Relaxed crystal structures

In4BiP3 (Amm2), relaxed in r2SCAN+rVV10:
{"group": "Amm2", "cell": {"a": 4.292, "b": 8.627, "c": 12.213}, "sites": [["In", "2a", 0, 0, 0.0202], ["In", "2a", 0, 0, 0.5], ["In", "4e", 0.5, 0.2335, 0.2444], ["Bi", "2b", 0.5, 0, 0.8755], ["P", "2b", 0.5, 0, 0.3765], ["P", "4d", 0, 0.2476, 0.6271]]}

Ga4P3N (Amm2), relaxed in r2SCAN+rVV10:
{"group": "Amm2", "cell": {"a": 3.685, "b": 7.388, "c": 10.407}, "sites": [["Ga", "2a", 0, 0, 0.972], ["Ga", "2a", 0, 0, 0.4918], ["Ga", "4e", 0.5, 0.276, 0.2529], ["N", "2b", 0.5, 0, 0.8651], ["P", "2b", 0.5, 0, 0.364], ["P", "4d", 0, 0.2503, 0.6174]]}
